Relaxed structures: amorphous SiO2/HfO2 with an oxide layer of 50% Li and 50% Ra

Each slab has the added oxide between SiO2 below and HfO2 above. Learned potentials melted, quenched and relaxed it. DFT then relaxed only its middle, for up to 12 steps.

A slab (Hf24Li4O102Ra4Si24), relaxed in r2SCAN:
158
Lattice="10.5 0 0 0 10.5 0 0 0 29" pbc="T T F"
O 7.549 8.555 5.317
O 9.002 6.321 5.499
O 10.416 8.448 5.454
O 5.518 10.246 5.662
O 6.22 2.295 5.849
Si 8.935 7.883 5.859
O 3.552 1.296 5.959
O 8.865 1.651 6.042
O 2.024 6.709 6.111
O 2.268 9.375 6.071
O 0.997 1.225 6.187
Si 5.123 1.172 6.339
O 8.237 4.099 6.309
O 0.493 4.634 6.257
Si 1.264 8.144 6.358
Si 6.49 9.203 6.396
Si 9.44 5.14 6.527
Si 2.34 0.419 6.593
Si 7.66 2.62 6.561
Si 10.136 1.412 7.012
Si 1.809 5.321 6.978
O 3.163 4.462 7.28
O 5.609 8.139 7.252
O 7.305 10.165 7.445
O 8.773 8.165 7.467
O 9.89 0.076 7.891
O 0.75 8.021 7.907
O 5.156 1.197 7.977
O 10.246 2.674 8.041
O 9.471 5.821 8.005
O 2.434 0.303 8.203
O 7.465 2.416 8.165
Si 8.641 9.618 8.169
O 1.423 5.681 8.531
O 5.323 3.706 8.677
Si 4.047 4.688 8.672
O 4.529 6.225 8.683
Si 0.167 6.698 8.703
Si 5.025 7.752 8.728
Si 6.013 2.256 8.874
O 3.753 8.69 9.144
Li 8.01 6.397 9.27
Si 2.832 9.981 9.577
Si 10.409 2.696 9.673
O 6.368 7.762 9.685
O 8.354 9.471 9.748
O 1.488 2.716 10.086
O 3.272 4.558 10.054
O 9.941 7.007 10.103
O 9.753 4.096 10.245
O 3.861 0.451 10.399
O 6.11 1.767 10.389
O 1.646 9.433 10.431
O 9.693 1.517 10.494
Si 7.198 8.8 10.69
Si 2.328 3.729 11.046
Si 5.23 0.652 11.201
Li 0.14 9.837 11.306
O 6.097 9.774 11.309
Si 9.542 7.243 11.731
O 7.984 7.777 11.655
Si 10.122 4.372 11.829
O 1.23 4.639 11.843
O 3.357 3.139 12.107
Li 1.917 8.553 12.14
Si 9.619 1.453 12.195
O 9.354 5.711 12.335
O 0.053 8.176 12.443
O 0.652 0.875 12.472
O 8.44 0.565 12.646
O 4.894 1.153 12.687
O 9.654 3.08 12.677
Si 3.88 2.282 13.364
O 2.477 9.569 13.537
Si 1.565 0.352 13.783
O 2.632 1.602 14.101
O 4.788 3 14.453
Li 8.114 4.946 14.478
O 0.558 0.238 14.998
Ra 5.207 10.147 15.051
O 5.569 7.767 15.177
O 6.556 5.058 15.676
O 3.025 5.973 15.811
O 9.225 4.742 15.898
Ra 0.356 8.285 15.862
O 7.159 1.663 16.079
Hf 5.798 3.192 16.171
Hf 4.953 6.378 16.268
Ra 10.125 2.137 16.392
Hf 8.045 5.356 17.273
O 4.579 4.399 17.365
O 5.038 1.89 17.551
Hf 2.436 5.451 17.627
O 8.824 7.213 17.575
O 1.503 3.632 17.716
O 5.942 9.829 17.785
O 6.325 6.588 17.929
O 0.932 6.657 17.934
O 8.444 10.081 17.926
O 0.701 10.151 17.924
Hf 6.974 1.046 18.006
O 7.146 3.51 17.959
O 3.812 7.082 18.046
Hf 7.312 8.416 18.466
O 8.795 1.744 19.092
Hf 4.78 3.222 19.167
O 8.821 5.064 19.19
Ra 3.211 9.942 19.208
Hf 9.98 10.225 19.387
O 3.375 4.824 19.517
Hf 10.137 6.81 19.471
O 3.267 2.085 19.576
Hf 1.635 3.204 19.632
Hf 4.939 6.432 19.551
O 8.739 8.421 19.837
O 6.289 1.901 19.915
Hf 7.998 3.36 19.868
O 5.867 8.182 19.991
O 0.705 1.461 20.061
O 6.077 4.772 20.062
O 0.744 5.016 20.113
O 0.745 8.494 20.066
O 4.617 3.222 21.689
O 9.869 3.226 21.679
O 4.619 6.719 21.688
O 9.87 6.718 21.678
O 4.622 10.219 21.687
O 9.873 10.218 21.678
O 1.897 3.214 21.881
O 7.144 3.218 21.884
O 1.897 6.714 21.883
O 7.146 6.717 21.884
O 1.9 10.215 21.878
O 7.147 10.217 21.88
Hf 0.787 1.463 22.163
Hf 6.034 1.466 22.172
Hf 0.784 4.964 22.166
Hf 6.032 4.968 22.174
Hf 0.787 8.463 22.163
Hf 6.035 8.467 22.172
Hf 3.368 3.213 23.273
Hf 8.622 3.217 23.266
Hf 3.369 6.713 23.273
Hf 8.623 6.715 23.267
Hf 3.369 10.213 23.27
Hf 8.623 10.216 23.264
O 4.665 1.467 23.644
O 9.917 1.469 23.633
O 4.663 4.968 23.647
O 9.915 4.969 23.64
O 4.665 8.466 23.644
O 9.917 8.466 23.635
O 2.223 1.462 23.694
O 7.478 1.466 23.694
O 2.222 4.962 23.696
O 7.475 4.967 23.697
O 2.223 8.465 23.694
O 7.477 8.468 23.695

A slab (Hf24Li4O102Ra4Si24), relaxed in r2SCAN:
158
Lattice="10.5 0 0 0 10.5 0 0 0 29" pbc="T T F"
O 5.884 4.93 5.384
O 6.747 2.186 5.47
O 7.482 9.965 5.536
O 4.007 6.961 5.668
O 6.456 7.503 5.682
O 4.28 2.982 5.833
O 2.08 8.963 5.876
O 2.395 1.121 5.952
Si 5.82 3.424 6.04
O 1.711 3.65 6.036
O 1.597 6.34 6.005
Si 5.43 6.338 6.111
Si 7.099 0.85 6.336
Si 7.484 8.54 6.348
Si 2.645 7.499 6.358
O 8.898 7.745 6.394
Si 2.865 2.581 6.473
O 9.919 5.189 6.455
Si 1.023 4.974 6.647
Si 1.762 10.338 6.707
O 0.201 0.15 7.036
O 5.765 0.5 7.236
Si 9.241 6.435 7.285
O 8.332 1.097 7.356
O 6.34 3.605 7.58
O 5.428 6.012 7.726
O 7.07 8.876 7.896
O 7.943 5.783 7.976
O 2.886 7.628 7.962
O 3.097 2.569 8.072
Si 9.657 0.679 8.166
O 1.308 4.886 8.249
O 2.472 10.2 8.15
Si 6.574 5.019 8.363
O 10.321 6.966 8.406
Si 6.027 9.979 8.486
Si 3.154 8.936 8.884
O 10.076 2.051 8.961
Si 2.334 3.782 8.997
O 4.735 9.194 9.014
O 9.838 9.726 9.129
Si 0.164 8.302 9.514
O 6.709 0.347 9.671
O 3.564 4.546 9.693
O 6.752 4.556 9.869
O 1.812 8.574 9.879
O 1.384 3.295 10.223
Si 10.367 2.726 10.407
O 9.37 4.058 10.641
Si 7.762 4.026 11.014
O 10.193 7.676 10.997
Si 6.697 1.009 11.15
Li 0.585 5.575 11.24
O 7.448 2.453 11.275
Si 3.69 4.984 11.26
O 4.952 6.012 11.286
O 5.187 1.275 11.582
O 10.221 1.707 11.584
O 6.768 7.754 11.77
O 2.376 5.651 11.864
O 7.382 10.424 12.132
O 2.763 1.386 12.209
O 4.146 3.683 12.162
O 7.401 5.102 12.184
Si 6.22 6.282 12.249
O 0.514 9.732 12.414
Si 4.168 2.081 12.557
Si 10.256 8.35 12.554
Li 2.252 7.238 12.777
Si 7.267 8.938 12.792
Hf 1.012 1.055 13.006
O 8.769 8.483 13.197
O 0.997 3.148 13.63
O 0.523 7.4 13.609
O 5.765 6.315 13.784
O 4.573 2.02 14.118
O 6.343 8.994 14.09
O 3.006 7.406 14.467
O 1.958 0.284 14.726
O 9.996 1.363 14.679
O 9.04 3.817 14.734
Li 3.799 0.402 14.803
Si 10.391 3.017 14.798
Ra 3.031 4.516 14.752
Hf 4.864 7.817 14.986
Ra 7.19 1.937 15.393
Ra 8.204 6.083 15.58
Hf 1.311 7.77 15.654
O 4.431 9.545 15.924
Hf 0.808 0.802 16.241
O 0.753 2.923 16.212
O 0.615 6.146 16.244
O 5.043 6.494 16.375
O 0.042 9.312 16.375
O 7.405 4.041 17.273
O 2.643 7.843 17.293
O 3.557 4.176 17.518
O 7.788 0.484 17.58
O 2.488 0.725 17.552
O 8.116 7.862 17.688
Hf 3.863 9.467 17.829
Hf 9.182 9.554 18.027
O 10.378 0.955 18.084
O 5.037 0.619 18.222
Hf 3.994 6.176 18.155
Hf 3.837 2.371 18.336
O 5.108 8.154 18.623
Ra 0.525 4.471 18.795
Hf 7.004 4.19 19.141
O 5.67 5.763 19.123
Hf 6.795 0.919 19.244
O 5.51 2.755 19.287
Hf 6.916 7.505 19.259
Hf 1.302 0.381 19.392
O 0.133 9.24 19.351
Li 1.641 7.866 19.547
O 2.664 6.069 19.608
O 2.478 2.297 19.701
O 8.048 2.449 19.743
O 8.149 5.868 19.725
O 7.74 9.499 19.714
O 2.797 9.556 19.665
O 1.5 0.7 21.395
O 6.751 0.697 21.397
O 1.496 4.187 21.405
O 6.747 4.187 21.399
O 1.498 7.686 21.395
O 6.749 7.687 21.393
O 4.024 0.69 21.586
O 9.274 0.694 21.593
O 4.021 4.186 21.599
O 9.272 4.191 21.602
O 4.02 7.684 21.584
O 9.271 7.692 21.59
Hf 2.904 2.437 21.885
Hf 8.156 2.441 21.887
Hf 2.904 5.935 21.884
Hf 8.156 5.94 21.882
Hf 2.908 9.438 21.872
Hf 8.159 9.442 21.881
Hf 0.244 0.691 22.98
Hf 5.49 0.687 22.977
Hf 0.24 4.19 22.988
Hf 5.492 4.185 22.982
Hf 0.24 7.69 22.977
Hf 5.489 7.685 22.972
O 6.78 5.939 23.349
O 1.532 9.442 23.339
O 6.78 9.438 23.344
O 1.532 2.437 23.359
O 4.341 2.433 23.411
O 6.78 2.439 23.356
O 9.592 2.44 23.416
O 1.531 5.942 23.356
O 4.342 5.94 23.408
O 9.591 5.945 23.41
O 4.341 9.435 23.398
O 9.593 9.441 23.408

A slab (Hf24Li4O102Ra4Si24), relaxed in r2SCAN:
158
Lattice="10.5 0 0 0 10.5 0 0 0 29" pbc="T T F"
O 0.84 8.941 5.307
O 9.098 7.178 5.55
O 5.346 7.885 5.626
O 3.725 9.862 5.57
O 8.989 4.465 5.812
O 6.382 10.398 5.761
O 1.665 0.791 5.874
O 8.192 1.866 5.967
O 2.261 3.598 6.038
O 4.191 5.452 6.003
O 6.791 5.821 6.027
Si 2.143 9.735 6.011
Si 9.937 8.491 6.086
Si 5.168 9.394 6.194
O 8.937 9.77 6.176
Si 8.383 5.905 6.296
Si 5.375 6.476 6.425
Si 7.77 0.373 6.475
Si 1.586 2.216 6.636
Si 9.028 3.075 6.664
O 0.037 2.566 6.842
Si 2.922 4.879 6.83
O 1.899 6.135 7.069
O 2.336 8.826 7.372
O 10.449 7.977 7.541
Si 1.474 7.513 7.849
O 5.347 9.317 7.823
O 8.534 5.994 7.921
O 2.355 1.893 8.023
O 5.153 6.781 8.022
O 7.542 0.557 8.07
O 8.458 3.424 8.162
O 3.437 4.273 8.261
Si 5.214 8.133 8.937
Si 8.52 4.809 9.032
Si 2.932 2.97 9.076
Li 10.081 6.966 9.366
O 1.527 7.31 9.42
Si 7.381 10.311 9.549
O 9.984 4.918 9.656
O 6.536 8.884 9.708
O 1.731 3.69 9.951
O 7.332 5.109 10.027
O 8.868 9.812 9.997
O 3.865 2.098 10.055
O 4.338 7.668 10.195
Li 2.148 5.733 10.402
O 6.845 1.017 10.54
Li 2.041 8.857 10.625
Si 0.309 3.929 10.744
O 9.644 7.477 11.116
O 10.06 2.652 11.197
Si 9.587 9.133 11.288
Si 3.666 1.378 11.537
O 0.545 9.736 11.488
O 3.819 10.207 11.454
Li 0.695 1.253 11.575
Si 7.151 5.066 11.64
O 3.479 5.516 11.559
Si 4.483 6.693 11.561
O 0.555 5.198 11.793
Si 6.6 1.909 11.901
O 6.884 3.501 11.935
O 6.006 6.17 11.935
O 2.357 1.756 12.317
O 5.034 1.804 12.348
Si 9.954 6.313 12.303
O 8.483 5.54 12.449
O 8.64 9.387 12.61
O 4.096 7.826 12.696
Si 4.337 9.447 12.855
O 5.972 9.566 12.919
O 7.482 1.211 13.08
Si 7.41 10.118 13.369
O 10.406 7.006 13.637
O 3.529 9.907 14.133
Ra 0.715 9.744 14.363
O 7.665 9.766 14.939
Ra 3.514 2.135 15.061
Ra 3.39 6.77 15.249
Ra 8.39 6.772 15.472
O 4.849 4.7 15.866
O 1.008 1.236 15.964
O 5.716 8.386 16.076
Si 6.517 9.796 16.138
O 5.797 0.734 16.152
O 10.409 8.229 16.314
O 7.25 9.653 17.63
O 4.321 2.681 17.711
Hf 5.396 4.63 17.704
O 9.312 5.657 17.654
O 4.18 6.585 17.733
Hf 0.716 1.237 17.843
O 6.829 3.033 17.904
O 1.735 3.11 17.881
O 6.755 6.306 17.854
O 1.907 9.841 17.871
O 1.425 6.382 18.023
Hf 0.484 8.345 18.131
O 4.702 9.901 18.144
Hf 5.641 1.27 18.194
Hf 5.534 8.01 18.236
O 9.736 2.659 18.28
Hf 0.31 4.553 18.436
O 9.886 10.295 18.512
Hf 8.21 6.219 19.334
O 9.365 7.939 19.32
Hf 3.081 2.903 19.422
Hf 8.138 3.044 19.44
O 4.141 4.664 19.365
Hf 2.946 6.413 19.419
Hf 8.265 9.688 19.422
Hf 3.15 9.907 19.485
O 7.216 1.091 19.727
O 1.735 1.176 19.798
O 4.31 1.23 19.77
O 4.179 8.067 19.759
O 6.901 8.113 19.838
O 6.911 4.646 19.909
O 9.46 4.639 19.923
O 1.696 8.188 19.925
O 1.688 4.636 19.964
O 2.853 2.879 21.559
O 8.102 2.89 21.551
O 2.855 6.385 21.558
O 8.105 6.376 21.551
O 2.851 9.882 21.559
O 8.099 9.878 21.55
O 0.327 2.884 21.745
O 5.575 2.884 21.746
O 5.578 6.382 21.744
O 0.325 9.883 21.745
O 5.574 9.884 21.747
O 0.33 6.384 21.75
Hf 1.444 1.133 22.041
Hf 6.691 1.133 22.034
Hf 1.447 4.633 22.042
Hf 6.698 4.633 22.037
Hf 1.446 8.134 22.043
Hf 6.694 8.133 22.033
Hf 4.113 2.881 23.141
Hf 9.36 2.882 23.135
Hf 4.115 6.381 23.139
Hf 9.359 6.38 23.137
Hf 4.109 9.881 23.142
Hf 9.358 9.881 23.134
O 2.818 1.131 23.513
O 8.068 1.134 23.499
O 2.824 4.634 23.511
O 8.071 4.635 23.512
O 2.821 8.134 23.515
O 8.069 8.13 23.503
O 0.008 1.132 23.563
O 5.261 1.133 23.566
O 0.012 4.631 23.565
O 5.265 4.632 23.564
O 0.01 8.134 23.567
O 5.263 8.131 23.563

A slab (Hf24Li4O102Ra4Si24), relaxed in r2SCAN:
158
Lattice="10.5 0 0 0 10.5 0 0 0 29" pbc="T T F"
O 9.739 0.756 5.324
O 1.187 9.284 5.454
O 8.251 6.157 5.736
O 9.006 8.667 5.652
O 8.738 3.546 5.751
Si 10.173 9.781 5.911
O 2.245 6.961 6.111
O 3.973 8.956 6.053
O 6.047 0.08 6.169
Si 9.345 2.083 6.235
O 5.645 2.652 6.261
O 3.972 4.904 6.26
O 6.487 8.022 6.322
Si 2.411 8.58 6.326
Si 8.047 7.609 6.449
Si 8.325 4.835 6.673
Si 5.438 9.182 6.729
O 3.032 2.526 6.779
O 0.265 2.458 6.901
Si 4.377 3.445 6.892
Si 6.451 1.424 6.973
Si 2.793 5.747 7.039
O 8.058 1.578 7.095
Si 1.647 2.975 7.533
O 1.712 4.614 7.511
O 6.914 4.845 7.52
O 10.213 9.863 7.532
O 9.506 5.06 7.785
O 2.159 9.079 7.862
O 8.411 7.379 8.058
O 3.34 6.514 8.352
O 5.422 9.258 8.372
O 5.941 1.275 8.506
O 4.755 3.789 8.453
O 0.404 7.352 8.455
Si 0.667 8.96 8.475
Si 9.608 6.411 8.684
Si 6.05 4.673 8.901
O 1.731 2.239 8.963
Si 5.778 10.462 9.422
Li 7.025 7.942 9.491
O 5.542 6.059 9.629
O 9.611 2.46 9.771
O 7.071 3.778 9.814
O 0.298 9.367 9.927
Si 3.857 6.236 9.952
Si 0.665 2.909 10.136
O 0.52 4.565 10.105
O 7.177 9.96 10.147
O 4.444 0.161 10.237
O 9.12 6.279 10.199
Si 8.267 2.969 10.588
O 3.515 4.821 10.736
O 3.478 7.525 10.878
O 1.84 0.475 11.089
Si 9.961 5.25 11.179
O 7.671 1.682 11.321
Si 3.442 0.579 11.427
Si 0.645 9.898 11.385
Si 7.947 0.083 11.592
O 8.81 4.126 11.623
O 3.815 2.137 11.69
O 0.946 2.708 11.71
O 9.626 10.366 11.825
Si 3.969 3.78 12
O 1.359 8.721 12.243
Si 2.996 8.31 12.342
Li 6.968 5.079 12.362
O 0.018 5.971 12.434
O 5.403 4.141 12.533
O 3.666 9.839 12.463
O 7.188 9.916 12.765
O 2.801 3.874 13.172
Si 1.404 3.008 13.257
O 3.343 7.453 13.601
O 7.679 6.164 13.68
O 0.4 3.961 14.092
O 1.314 1.703 14.207
Hf 9.466 5.591 14.217
O 8.604 1.748 14.438
Li 6.021 6.194 14.513
Ra 8.741 9.182 14.647
Ra 6.187 2.584 15.014
O 10.284 7.017 15.086
Hf 10.066 2.387 15.409
Ra 2.488 5.854 15.438
O 9.055 4.304 15.787
O 5.308 5.221 15.851
O 4.936 0.525 16.091
Ra 2.311 10.212 16.14
O 10.143 0.618 16.43
O 0.178 3.115 17.396
O 4.157 8.79 17.449
O 7.424 8.899 17.422
O 7.453 0.982 17.523
O 3.927 3.292 17.458
O 0.081 8.787 17.495
Hf 5.707 10.176 17.611
O 7.227 3.839 17.694
Hf 5.253 4.817 17.74
Hf 9.313 4.681 17.785
Hf 9.105 10.19 17.893
O 0.583 5.792 18.025
O 3.484 5.96 18.051
Li 2.095 4.836 18.424
O 2.133 1.075 18.646
O 8.754 6.419 18.639
O 5.824 6.427 18.863
O 5.412 1.083 19.025
Hf 0.227 7.529 18.962
Hf 3.962 7.625 19.016
Hf 0.52 2.163 19.125
Hf 3.752 2.246 19.102
Hf 7.263 2.353 19.05
Hf 7.314 7.685 19.125
O 9.331 1.05 19.284
O 9.105 3.592 19.524
O 2.076 8.288 19.491
O 2.068 3.497 19.647
O 5.535 3.56 19.603
O 9.074 8.838 19.597
O 5.646 8.905 19.583
O 0.323 2.361 21.225
O 3.848 2.362 21.228
O 7.336 2.359 21.231
O 0.338 7.612 21.223
O 3.858 7.613 21.221
O 7.348 7.611 21.226
O 0.34 4.887 21.423
O 3.846 4.888 21.424
O 7.342 4.89 21.429
O 0.339 10.139 21.416
O 3.843 10.141 21.414
O 7.342 10.141 21.423
Hf 2.091 3.781 21.708
Hf 5.594 3.775 21.717
Hf 9.088 3.775 21.714
Hf 2.092 9.03 21.701
Hf 5.594 9.026 21.704
Hf 9.09 9.025 21.707
Hf 0.335 1.113 22.808
Hf 3.84 1.111 22.809
Hf 7.338 1.113 22.816
Hf 0.344 6.364 22.809
Hf 3.849 6.366 22.808
Hf 7.346 6.366 22.816
O 2.082 2.411 23.175
O 5.588 2.409 23.194
O 9.081 2.409 23.192
O 2.095 5.225 23.232
O 5.593 5.221 23.24
O 9.097 5.219 23.238
O 2.099 7.664 23.172
O 5.599 7.663 23.184
O 9.095 7.662 23.186
O 2.089 10.472 23.226
O 5.585 10.466 23.232
O 9.091 10.466 23.234

A slab (Hf24Li4O102Ra4Si24), relaxed in r2SCAN:
158
Lattice="10.5 0 0 0 10.5 0 0 0 28" pbc="T T F"
O 8.508 2.124 5.047
O 0.157 7.94 5.015
O 2.84 7.321 5.097
O 8 7.351 5.058
O 0.565 1.267 5.202
O 2.162 9.77 5.211
O 5.884 2.443 5.287
O 5.411 6.386 5.262
O 3.276 1.653 5.418
O 7.429 4.682 5.415
O 9.048 9.944 5.413
Si 1.643 8.293 5.594
Si 9.534 1 5.68
Si 7.337 3.072 5.721
Si 6.974 6.236 5.734
Si 9.2 8.319 5.664
Si 1.981 0.748 5.827
Si 3.934 6.487 5.957
Si 4.66 1.943 6.236
O 3.195 5.057 6.182
O 4.979 0.571 7.052
O 1.437 8.235 7.191
O 9.583 1.3 7.284
O 7.467 2.858 7.329
O 4.41 3.12 7.326
O 7.012 6.582 7.335
O 9.196 7.953 7.267
O 4.149 7.168 7.398
O 1.915 0.639 7.472
Si 3.121 4.091 7.47
O 1.792 3.168 7.602
O 7.395 0.229 7.899
Si 8.22 1.629 8.087
Si 5.835 0.018 8.305
Si 8.152 7.243 8.295
Si 0.434 7.762 8.302
Si 5.426 7.616 8.498
Si 1.863 1.843 8.564
O 0.674 6.212 8.563
O 4.968 9.164 8.614
O 3.293 4.912 8.883
O 7.054 8.188 8.95
O 8.82 6.239 9.273
O 3.214 1.937 9.445
O 9.972 3.904 9.419
O 5.648 1.01 9.547
O 5.386 6.349 9.477
O 10.385 8.636 9.493
O 0.73 1.494 9.641
O 8.366 1.934 9.632
Si 10.182 5.447 9.665
O 5.223 3.594 9.984
Si 4.535 5.046 9.954
Si 4.63 2.056 10.26
Si 8.934 3.173 10.532
O 0.206 5.75 11.124
O 7.939 4.174 11.169
Si 10.242 8.847 11.171
Si 0.5 1.333 11.264
O 10.185 10.406 11.407
O 4.274 5.472 11.487
O 9.882 2.468 11.667
O 1.108 8.133 11.721
O 4.623 1.805 11.807
O 9.002 8.012 11.803
O 1.688 1.484 12.256
Si 0.854 6.636 12.318
O 2.138 5.83 12.737
Li 3.324 1.313 12.957
Si 3.749 5.842 12.973
Ra 6.361 3.383 13.107
Si 9.015 7.663 13.485
O 10.364 6.701 13.58
O 4.251 7.096 13.823
O 4.011 4.639 14.023
Li 9.113 0.408 14.115
O 9.14 9.095 14.134
Ra 1.132 3.384 14.241
O 7.872 6.758 14.179
O 7.411 1.182 14.414
O 3.321 1.908 14.716
Ra 6.133 9.075 14.773
O 10.415 0.927 15.499
O 7.711 3.959 15.507
Li 10.448 9.432 15.493
Hf 3.843 5.858 15.746
O 1.918 5.93 15.791
Hf 7.962 5.817 16.124
Hf 7.615 1.88 16.193
O 6.104 6.495 16.367
Hf 3.684 1.934 16.53
O 1.357 8.615 16.545
O 4.38 10.405 16.465
O 4.106 7.672 16.656
O 9.139 7.732 16.758
O 5.796 2.306 16.932
O 1.803 2.942 16.896
O 4.078 4.13 16.859
O 7.872 0.009 17.136
O 9.709 5.236 17.183
Hf 0.58 6.832 17.224
Hf 0.385 1.436 17.291
O 9.192 2.573 17.295
Hf 3.026 9.234 17.372
O 2.347 0.637 17.821
O 7.285 5.188 18.16
Hf 5.473 7.182 18.256
Hf 9.012 9.026 18.347
Hf 5.59 3.934 18.454
O 1.743 5.833 18.457
O 10.309 0.058 18.574
Hf 2.23 4.021 18.608
Hf 8.967 3.997 18.648
Ra 5.863 0.272 18.74
O 4.553 5.616 18.804
O 0.058 7.87 19.008
O 7.185 8.184 19.02
O 4.012 8.459 19.019
O 3.909 2.831 19.125
O 0.4 3.1 19.126
O 7.274 2.837 19.17
Li 1.494 0.164 19.52
O 2.065 4.149 20.792
O 9.063 4.149 20.787
O 5.562 4.155 20.79
O 2.066 9.397 20.791
O 5.563 9.404 20.788
O 9.06 9.4 20.788
O 2.062 1.62 20.984
O 5.562 1.627 20.982
O 9.064 1.623 20.984
O 2.062 6.87 20.985
O 5.563 6.877 20.989
O 9.063 6.872 20.979
Hf 0.314 2.737 21.273
Hf 3.812 2.74 21.273
Hf 7.313 2.741 21.271
Hf 0.313 7.986 21.271
Hf 3.811 7.989 21.275
Hf 7.313 7.991 21.271
Hf 2.062 0.15 22.375
Hf 5.562 0.154 22.372
Hf 9.061 0.151 22.373
Hf 2.062 5.4 22.377
Hf 5.562 5.404 22.377
Hf 9.062 5.403 22.371
O 0.312 4.107 22.745
O 3.814 4.108 22.748
O 7.313 4.109 22.745
O 0.311 9.356 22.742
O 3.814 9.358 22.749
O 7.313 9.359 22.746
O 0.312 1.298 22.803
O 3.812 1.3 22.799
O 7.311 1.301 22.797
O 0.31 6.549 22.8
O 3.81 6.55 22.803
O 7.316 6.551 22.799

A slab (Hf24Li4O102Ra4Si24), relaxed in r2SCAN:
158
Lattice="10.5 0 0 0 10.5 0 0 0 29" pbc="T T F"
O 2.934 7.616 5.157
O 2.021 5.082 5.311
O 2.283 10.496 5.526
O 10.009 3.853 5.676
O 4.697 5.555 5.716
Si 3.159 6.142 5.841
O 1.854 2.555 5.931
O 7.084 4.106 5.932
Si 2.674 8.983 6.039
Si 1.091 3.98 6.109
O 6.705 0.15 6.29
Si 2.622 1.268 6.509
O 4.266 1.364 6.497
Si 8.585 3.684 6.523
O 9.384 10.019 6.486
Si 6.032 5.204 6.606
O 4.204 9.258 6.617
Si 5.177 0.056 6.896
O 8.49 2.088 6.866
O 6.965 6.523 6.859
O 1.292 8.655 6.871
Si 8.154 0.487 7.017
O 9.471 7.399 7.089
Si 10.236 8.835 7.282
O 2.877 6.383 7.429
O 1.141 4.42 7.676
O 8.774 4.814 7.703
Si 8.352 6.4 7.722
O 2.164 1.002 8.069
O 5.543 4.683 8.079
Si 2.068 5.465 8.492
O 5.476 10.496 8.459
O 8.065 0.122 8.595
O 10.206 9.215 8.863
O 3.141 4.362 9.045
O 8.085 6.732 9.252
O 5.796 8.133 9.339
Si 4.681 4.557 9.406
O 3.261 9.511 9.43
Si 2.663 0.548 9.572
Si 4.9 9.486 9.62
Si 8.983 9.901 9.692
O 1.431 6.212 9.774
O 5.387 3.306 10.106
Si 7.134 7.669 10.136
O 3.958 1.237 10.277
O 4.717 5.857 10.378
O 1.43 0.851 10.551
O 8.071 8.906 10.566
O 9.397 0.557 10.725
Li 8.495 2.639 10.964
Si 4.554 2.442 11.201
O 5.163 9.622 11.236
Si 1.266 6.247 11.437
O 6.835 6.782 11.456
Si 0.22 0.925 11.606
O 3.32 3.232 11.764
O 7.71 4.038 11.827
O 0.086 5.109 11.772
Si 5.349 6.19 11.808
O 0.757 7.784 11.776
O 10.166 2.424 12.022
Li 8.433 5.807 12.333
O 5.735 2.267 12.369
O 2.504 5.902 12.383
O 2.857 9.269 12.534
Si 4.453 9.041 12.589
O 4.696 7.385 12.676
O 5.357 4.896 12.805
O 0.479 10.308 12.756
Si 6.565 3.66 12.85
Si 0.015 3.852 12.853
Si 1.3 8.848 12.931
O 1.342 3.351 13.572
Hf 3.162 4.119 13.582
O 5.225 9.461 13.909
O 9.547 4.35 14.019
O 7.734 6.7 14.058
Li 2.751 6.96 14.246
O 6.999 3.612 14.388
O 1.246 8.208 14.382
O 3.77 2.693 14.638
Hf 6.011 7.62 14.915
O 2.392 5.252 15.218
Ra 5.957 1.307 15.347
Hf 8.215 5.208 15.289
O 4.147 7.177 15.617
Li 0.704 6.863 15.787
O 6.44 5.912 16.01
Ra 1.502 2.246 16.059
O 6.504 8.896 16.205
O 9.527 6.21 16.611
Hf 3.353 5.698 16.872
O 8.171 1.219 16.972
O 4.664 4.115 17.048
O 3.942 1.315 17.298
O 7.974 4.151 17.339
Ra 4.014 9.213 17.495
Ra 8.643 9.166 17.649
O 2.012 6.938 17.714
Hf 6.214 5.115 17.833
O 2.417 3.822 18.057
O 0.116 0.823 18.187
O 10.299 3.678 18.298
O 4.888 6.612 18.305
Hf 8.973 2.044 18.476
Hf 9.209 5.406 18.467
Hf 4.097 2.676 18.605
O 7.494 6.622 18.703
O 5.832 3.695 19.251
O 6.314 9.415 19.296
O 0.83 8.955 19.522
Hf 1.295 3.863 19.742
Hf 1.815 7.211 19.704
O 8.1 0.931 19.909
O 2.438 1.991 19.934
O 0.202 5.769 19.854
Hf 5.98 7.52 19.862
Hf 0.901 0.42 20.017
O 2.805 5.339 20.083
O 3.635 8.273 20.125
O 4.898 1.514 20.177
O 8.243 4.605 20.303
O 10.369 2.137 20.429
Hf 6.332 0.283 20.915
O 5.4 5.938 21.12
Hf 6.373 3.962 21.175
O 7.775 7.259 21.336
O 5.772 8.645 21.655
O 2.245 10.453 21.653
O 1.88 3.809 21.779
O 2.099 7.069 21.793
O 10.256 10.428 21.777
Hf 3.456 1.817 21.915
O 7.114 2.314 21.854
Hf 9.095 5.497 22.033
O 10.142 7.287 22.031
Hf 9.062 1.674 22.068
O 4.505 3.635 22.068
Hf 3.399 5.43 22.093
Hf 3.687 8.854 22.102
O 4.683 0.278 22.34
O 9.751 3.593 22.272
O 7.755 0.09 22.436
Hf 8.758 8.796 22.438
O 7.186 5.01 22.813
Hf 6.313 6.873 22.892
O 4.317 7.02 23.153
Hf 1.063 0.027 23.366
Hf 0.887 3.642 23.473
Hf 1.002 7.18 23.492
O 2.275 1.858 23.578
O 2.356 8.905 23.732
O 10.271 1.677 23.76
O 2.268 5.284 23.801
O 10.292 5.467 23.813
O 7.588 8 23.843
O 10.329 8.937 23.917
